Relaxed structures from a DFT study of these cases:
- Ir (Fm-3m)
- pseudomorphic Ir on Hf(0001)

They can include metastable forms and reference structures, such as a clean host or a free molecule. Learned potentials proposed many of the starting structures, and made any amorphous part.

Whole layers (Hf8Ir, net moment 0.9 μB), relaxed in r2SCAN+rVV10 with the first 2 atoms held:
9
Lattice="3.1861 0 0 1.5931 2.7592 0 0 0 39.6" pbc="T T F"
Hf 0 0 2
Hf 3.186 1.839 4.513
Hf 0 0 7.08
Hf 3.188 1.841 9.57
Hf 0.002 0.001 12.104
Hf 3.187 1.84 14.603
Hf 0.001 0.001 17.109
Hf 3.187 1.84 19.733
Ir 0.001 0.001 21.525

Whole layers (Hf8Ir, net moment 1.1 μB), relaxed in r2SCAN+rVV10 with the first 2 atoms held:
9
Lattice="3.1861 0 0 1.5931 2.7592 0 0 0 39.6" pbc="T T F"
Hf 0 0 2
Hf 3.186 1.839 4.513
Hf 0 0 7.078
Hf 3.186 1.839 9.569
Hf 0 0 12.104
Hf 3.186 1.839 14.6
Hf 0 0 17.123
Hf 3.186 1.839 19.721
Ir 1.593 0.92 21.527

Whole layers (Hf8Ir), relaxed in PBEsol with the first 2 atoms held:
9
Lattice="3.1596 0 0 1.5798 2.7363 0 0 0 39.2705" pbc="T T F"
Hf 0 0 1.983
Hf 3.16 1.824 4.475
Hf 0 0 7.013
Hf 3.16 1.824 9.499
Hf 0 0 12.012
Hf 3.16 1.824 14.49
Hf 0 0 17.009
Hf 3.16 1.824 19.57
Ir 1.58 0.912 21.4

Whole layers (Hf8Ir), relaxed in rev-vdW-DF2 with the first 2 atoms held:
9
Lattice="3.1784 0 0 1.5892 2.7526 0 0 0 39.5042" pbc="T T F"
Hf 0 0 1.995
Hf 3.178 1.835 4.502
Hf 0 0 7.056
Hf 3.178 1.835 9.557
Hf 0 0 12.086
Hf 3.178 1.835 14.579
Hf 0 0 17.116
Hf 3.178 1.835 19.689
Ir 1.589 0.917 21.531

Whole layers (Hf8Ir, net moment 0.5 μB), relaxed in RPBE with the first 2 atoms held:
9
Lattice="3.2338 0 0 1.6169 2.8005 0 0 0 40.1928" pbc="T T F"
Hf 0 0 2.03
Hf 3.234 1.867 4.58
Hf 0 0 7.185
Hf 3.234 1.867 9.721
Hf 0 0 12.298
Hf 3.234 1.867 14.839
Hf 1.617 2.8 17.4
Hf 3.234 1.867 20.053
Ir 1.617 0.933 21.873

Whole layers (Hf8Ir2, net moment 2.8 μB), relaxed in r2SCAN+rVV10 with the first 2 atoms held:
10
Lattice="3.1861 0 0 1.5931 2.7592 0 0 0 39.6" pbc="T T F"
Hf 0 0 2
Hf 3.186 1.839 4.513
Hf 0.001 0.001 7.076
Hf 3.188 1.84 9.571
Hf 0.002 0.001 12.095
Hf 3.189 1.841 14.598
Hf 0.003 0.002 17.116
Hf 3.189 1.841 19.683
Ir 1.596 0.921 21.644
Ir 3.189 1.841 23.544

Whole layers (Hf8Ir2, net moment 2.9 μB), relaxed in r2SCAN+rVV10 with the first 2 atoms held:
10
Lattice="3.1861 0 0 1.5931 2.7592 0 0 0 39.6" pbc="T T F"
Hf 0 0 2
Hf 3.186 1.839 4.513
Hf 0 0 7.076
Hf 3.186 1.839 9.57
Hf 0 0 12.097
Hf 3.186 1.839 14.596
Hf 0 0 17.12
Hf 3.186 1.839 19.68
Ir 1.593 0.92 21.649
Ir 0 0 23.578

Whole layers (Hf8Ir2, net moment 0.5 μB), relaxed in PBEsol with the first 2 atoms held:
10
Lattice="3.1596 0 0 1.5798 2.7363 0 0 0 39.2705" pbc="T T F"
Hf 0 0 1.983
Hf 3.16 1.824 4.475
Hf 0 0 7.014
Hf 3.159 1.824 9.503
Hf 0 0 12.005
Hf 3.159 1.824 14.496
Hf 3.159 0 17.001
Hf 3.156 1.823 19.51
Ir 1.577 0.911 21.55
Ir 3.156 1.823 23.409

Whole layers (Hf8Ir2, net moment 0.6 μB), relaxed in rev-vdW-DF2 with the first 2 atoms held:
10
Lattice="3.1784 0 0 1.5892 2.7526 0 0 0 39.5042" pbc="T T F"
Hf 0 0 1.995
Hf 3.178 1.835 4.502
Hf 0 0 7.056
Hf 3.178 1.835 9.56
Hf 0 0 12.078
Hf 3.178 1.835 14.583
Hf 1.589 2.752 17.105
Hf 3.176 1.833 19.629
Ir 1.587 0.916 21.674
Ir 3.176 1.833 23.558

Whole layers (Hf8Ir2, net moment 1.6 μB), relaxed in RPBE with the first 2 atoms held:
10
Lattice="3.2338 0 0 1.6169 2.8005 0 0 0 40.1928" pbc="T T F"
Hf 0 0 2.03
Hf 3.234 1.867 4.58
Hf 0 0 7.182
Hf 3.234 1.867 9.723
Hf 0 0 12.29
Hf 3.234 1.867 14.836
Hf 0.001 0 17.404
Hf 3.235 1.867 19.989
Ir 1.618 0.934 22.026
Ir 3.235 1.867 23.905

Whole layers (Hf8Ir3, net moment 3 μB), relaxed in r2SCAN+rVV10 with the first 2 atoms held:
11
Lattice="3.1861 0 0 1.5931 2.7592 0 0 0 39.6" pbc="T T F"
Hf 0 0 2
Hf 3.186 1.839 4.513
Hf 4.777 2.758 7.076
Hf 3.183 1.838 9.571
Hf 4.775 2.756 12.099
Hf 3.18 1.836 14.597
Hf 4.772 2.754 17.128
Hf 3.178 1.834 19.658
Ir 1.584 0.913 21.617
Ir 3.176 1.833 23.578
Ir 4.769 2.752 25.367

Whole layers (Hf8Ir3, net moment 3 μB), relaxed in r2SCAN+rVV10 with the first 2 atoms held:
11
Lattice="3.1861 0 0 1.5931 2.7592 0 0 0 39.6" pbc="T T F"
Hf 0 0 2
Hf 3.186 1.839 4.513
Hf 3.186 0 7.076
Hf 3.185 1.839 9.571
Hf 3.185 0 12.098
Hf 3.184 1.839 14.598
Hf 4.776 2.759 17.128
Hf 3.183 1.839 19.664
Ir 1.59 0.919 21.637
Ir 3.183 1.839 23.543
Ir 1.59 0.919 25.331

Whole layers (Hf8Ir3, net moment 1.7 μB), relaxed in PBEsol with the first 2 atoms held:
11
Lattice="3.1596 0 0 1.5798 2.7363 0 0 0 39.2705" pbc="T T F"
Hf 0 0 1.983
Hf 3.16 1.824 4.475
Hf 0 0 7.013
Hf 3.159 1.824 9.501
Hf 0 0 12.004
Hf 3.159 1.824 14.491
Hf 0 0 17.008
Hf 3.159 1.824 19.515
Ir 1.579 0.912 21.503
Ir 3.159 1.824 23.427
Ir 1.579 0.912 25.232

Whole layers (Hf8Ir3, net moment 1.7 μB), relaxed in rev-vdW-DF2 with the first 2 atoms held:
11
Lattice="3.1784 0 0 1.5892 2.7526 0 0 0 39.5042" pbc="T T F"
Hf 0 0 1.995
Hf 3.178 1.835 4.502
Hf 4.767 2.752 7.055
Hf 3.177 1.835 9.559
Hf 4.766 2.752 12.08
Hf 3.176 1.834 14.582
Hf 4.765 2.752 17.116
Hf 3.175 1.834 19.639
Ir 1.585 0.916 21.631
Ir 3.174 1.834 23.579
Ir 1.585 0.916 25.401

Whole layers (Hf8Ir3, net moment 2.4 μB), relaxed in RPBE with the first 2 atoms held:
11
Lattice="3.2338 0 0 1.6169 2.8005 0 0 0 40.1928" pbc="T T F"
Hf 0 0 2.03
Hf 3.234 1.867 4.58
Hf 0 0 7.182
Hf 3.234 1.867 9.723
Hf 0 0 12.292
Hf 3.234 1.867 14.838
Hf 0.001 0 17.407
Hf 3.236 1.868 19.995
Ir 1.619 0.934 21.985
Ir 3.236 1.868 23.921
Ir 1.619 0.934 25.723

Whole layers (Hf8Ir, net moment 0.9 μB), relaxed in r2SCAN+rVV10 with the first 2 atoms held:
9
Lattice="3.1861 0 0 1.5931 2.7592 0 0 0 39.6" pbc="T T F"
Hf 0 0 2
Hf 3.186 1.839 4.513
Hf 0 0 7.074
Hf 3.186 1.84 9.574
Hf 0 0 12.087
Hf 3.186 1.839 14.607
Hf 0 0 17.13
Ir 3.186 1.839 19.208
Hf 0 0 21.034

Whole layers (Hf8Ir, net moment 1.1 μB), relaxed in r2SCAN+rVV10 with the first 2 atoms held:
9
Lattice="3.1861 0 0 1.5931 2.7592 0 0 0 39.6" pbc="T T F"
Hf 0 0 2
Hf 3.186 1.839 4.513
Hf 0 0 7.071
Hf 3.186 1.839 9.577
Hf 0 0 12.075
Hf 3.186 1.839 14.626
Hf 0 0 17.105
Ir 3.186 1.839 19.22
Hf 1.593 0.92 21.134

Whole layers (Hf8Ir), relaxed in PBEsol with the first 2 atoms held:
9
Lattice="3.1596 0 0 1.5798 2.7363 0 0 0 39.2705" pbc="T T F"
Hf 0 0 1.983
Hf 3.16 1.824 4.475
Hf 0 0 7.014
Hf 3.16 1.824 9.505
Hf 0 0 12.001
Hf 3.16 1.824 14.505
Hf 0 0 17.019
Ir 3.16 1.824 19.117
Hf 0 0 20.955

Whole layers (Hf8Ir), relaxed in rev-vdW-DF2 with the first 2 atoms held:
9
Lattice="3.1784 0 0 1.5892 2.7526 0 0 0 39.5042" pbc="T T F"
Hf 0 0 1.995
Hf 3.178 1.835 4.502
Hf 0 0 7.056
Hf 3.178 1.835 9.563
Hf 0 0 12.073
Hf 3.178 1.835 14.595
Hf 0 0 17.119
Ir 3.179 1.835 19.231
Hf 0 0 21.081

Whole layers (Hf8Ir, net moment 0.5 μB), relaxed in RPBE with the first 2 atoms held:
9
Lattice="3.2338 0 0 1.6169 2.8005 0 0 0 40.1928" pbc="T T F"
Hf 0 0 2.03
Hf 3.234 1.867 4.58
Hf 0 0 7.18
Hf 3.234 1.867 9.725
Hf 1.617 2.8 12.281
Hf 3.234 1.867 14.843
Hf 1.617 2.8 17.412
Ir 3.234 1.867 19.528
Hf 1.617 2.8 21.366
